Relaxed surfaces of MgScFe2Ir4 (P4/mmm)

Miller indices refer to the conventional cell with roughly a = 4.3 Å, c = 6.1 Å. A slab's termination, or an adsorbate's site, needn't be the most stable one. Unless it was free, the lattice is the bulk crystal's, which may come from another functional.

A (100) slab (6 Fe, 12 Ir, 3 Mg and 3 Sc atoms, net moment 25.2 μB), relaxed in r2SCAN with the first 8 atoms held:
24
Lattice="4.3467 0 0 0 6.1442 0 0 0 25.7668" pbc="T T F"
Mg 0 0 11.797
Ir 2.173 1.512 11.797
Fe 0 3.072 11.797
Ir 2.173 4.632 11.797
Fe 2.173 0 13.97
Ir 0 1.512 13.97
Sc 2.173 3.072 13.97
Ir 0 4.632 13.97
Mg 0 0 7.161
Fe 0 3.072 7.526
Ir 2.173 1.609 7.584
Ir 2.173 4.536 7.584
Fe 2.173 0 9.545
Ir 0 1.477 9.614
Ir 0 4.667 9.614
Sc 2.173 3.072 9.667
Mg 0 0 16.048
Ir 2.173 1.573 16.171
Fe 0 3.072 16.203
Ir 2.173 4.571 16.171
Fe 2.173 0 18.242
Ir 0 1.413 18.154
Ir 0 4.731 18.154
Sc 2.173 3.072 18.608

A (112) slab (10 Fe, 20 Ir, 5 Mg and 5 Sc atoms, net moment 41.4 μB), relaxed in r2SCAN:
40
Lattice="6.1472 0 0 0 8.6913 0 0 0 23.625" pbc="T T F"
Sc 3.074 2.221 7.17
Mg 3.074 6.487 7.187
Fe 0 6.517 7.547
Ir 1.454 0.038 7.596
Ir 4.693 0.038 7.596
Fe 0 2.181 7.559
Ir 1.399 4.322 7.65
Ir 4.748 4.322 7.65
Fe 3.074 0.006 9.565
Ir 1.589 2.191 9.632
Ir 4.558 2.191 9.632
Fe 3.074 4.341 9.563
Ir 1.585 6.498 9.613
Ir 4.562 6.498 9.613
Sc 0 8.69 9.699
Mg 0 4.345 9.773
Ir 1.575 0.026 11.817
Ir 4.572 0.026 11.817
Fe 0 2.17 11.813
Mg 3.074 2.17 11.813
Ir 1.575 4.314 11.808
Ir 4.572 4.314 11.808
Fe 0 6.515 11.813
Sc 3.074 6.515 11.813
Sc 0 4.34 13.926
Mg 0 8.686 13.852
Ir 1.589 2.148 13.993
Ir 4.558 2.148 13.993
Ir 1.585 6.532 14.012
Ir 4.562 6.532 14.012
Fe 3.074 4.334 14.061
Fe 3.074 8.69 14.062
Ir 1.399 0.018 15.975
Ir 4.748 0.018 15.975
Ir 1.454 4.301 16.029
Ir 4.693 4.301 16.029
Fe 0 2.158 16.066
Fe 0 6.514 16.078
Mg 3.074 6.543 16.439
Sc 3.074 2.119 16.456

A (113) slab (14 Fe, 28 Ir, 7 Mg and 7 Sc atoms, net moment 59.8 μB), relaxed in r2SCAN with the first 20 atoms held:
56
Lattice="6.1472 0 0 3.0736 11.0804 0 0 0 26.4242" pbc="T T F"
Ir 1.537 5.524 11.265
Ir 4.61 5.524 11.265
Fe 3.074 7.668 11.711
Sc 6.147 7.668 11.711
Ir 4.61 9.812 12.157
Ir 7.684 9.812 12.157
Mg 3.074 0.849 12.563
Fe 6.147 0.849 12.563
Ir 1.537 2.967 12.969
Ir 4.61 2.967 12.969
Sc 3.074 5.111 13.415
Fe 6.147 5.111 13.415
Ir 4.61 7.254 13.861
Ir 7.684 7.254 13.861
Mg 3.074 9.372 14.267
Fe 6.147 9.372 14.267
Ir 1.537 0.409 14.674
Ir 4.61 0.409 14.674
Fe 3.074 2.553 15.12
Sc 6.147 2.553 15.12
Mg 6.147 8.591 7.406
Fe 3.074 8.688 7.617
Sc 3.074 1.842 8.012
Ir 4.572 10.678 8.038
Ir 7.723 10.678 8.038
Fe 6.147 1.652 8.39
Mg 3.074 5.827 8.831
Ir 1.375 3.728 8.904
Ir 4.772 3.728 8.904
Fe 6.147 5.909 9.178
Ir 4.602 7.973 9.512
Ir 7.692 7.973 9.512
Fe 6.147 10.21 9.986
Sc 3.074 10.199 10.075
Ir 1.595 1.283 10.438
Ir 4.552 1.283 10.438
Fe 3.074 3.417 10.797
Mg 6.147 3.358 10.981
Ir 1.584 4.685 15.59
Ir 4.563 4.685 15.59
Mg 6.147 6.827 15.853
Fe 3.074 6.812 16.034
Ir 4.584 8.942 16.371
Ir 7.71 8.942 16.371
Fe 6.147 0.011 16.79
Sc 3.074 0.106 16.893
Ir 1.458 2.23 17.196
Ir 4.69 2.23 17.196
Fe 6.147 4.296 17.659
Ir 4.753 6.442 17.922
Ir 7.542 6.442 17.922
Mg 3.074 4.283 18.026
Fe 6.147 8.54 18.395
Ir 4.523 10.476 18.744
Ir 7.772 10.476 18.744
Sc 3.074 8.309 18.796

A (111) slab (16 Fe, 32 Ir, 8 Mg and 8 Sc atoms, net moment 70.2 μB), relaxed in r2SCAN:
64
Lattice="6.1472 0 0 0 13.7402 0 0 0 25.8954" pbc="T T F"
Mg 3.074 12.264 7.42
Fe 0 12.193 7.659
Ir 1.637 3.636 8.42
Ir 4.51 3.636 8.42
Ir 1.466 10.32 8.35
Ir 4.682 10.32 8.35
Sc 3.074 8.126 8.454
Sc 0 1.582 8.55
Fe 0 8.255 8.826
Fe 3.074 1.55 8.918
Ir 1.464 6.205 9.442
Ir 4.683 6.205 9.442
Ir 1.529 13.203 9.408
Ir 4.619 13.203 9.408
Fe 3.074 11.031 10.166
Fe 0 4.147 10.261
Mg 0 11.088 10.31
Mg 3.074 4.233 10.41
Ir 1.59 8.926 10.8
Ir 4.557 8.926 10.8
Ir 1.506 2.1 10.899
Ir 4.641 2.1 10.899
Fe 3.074 6.852 11.441
Fe 0 0.034 11.522
Sc 3.074 0.011 11.549
Sc 0 6.852 11.5
Ir 1.554 11.678 12.289
Ir 4.593 11.678 12.289
Ir 1.512 4.79 12.377
Ir 4.635 4.79 12.377
Fe 0 9.604 12.886
Mg 3.074 9.62 12.891
Mg 0 2.74 13.004
Fe 3.074 2.756 13.01
Ir 1.562 7.57 13.519
Ir 4.585 7.57 13.519
Ir 1.519 0.682 13.606
Ir 4.628 0.682 13.606
Sc 0 12.349 14.347
Sc 3.074 5.508 14.395
Fe 3.074 12.326 14.373
Fe 0 5.508 14.455
Ir 1.568 10.26 14.996
Ir 4.579 10.26 14.996
Ir 1.483 3.434 15.095
Ir 4.664 3.434 15.095
Mg 0 8.127 15.485
Mg 3.074 1.271 15.585
Fe 3.074 8.213 15.634
Fe 0 1.329 15.729
Ir 1.61 6.155 16.454
Ir 4.538 6.155 16.454
Ir 1.545 12.897 16.487
Ir 4.602 12.897 16.487
Fe 0 10.81 16.978
Fe 3.074 4.104 17.069
Sc 3.074 10.778 17.345
Sc 0 4.234 17.442
Ir 1.608 2.04 17.545
Ir 4.539 2.04 17.545
Ir 1.436 8.724 17.475
Ir 4.711 8.724 17.475
Fe 3.074 0.167 18.236
Mg 0 0.096 18.476
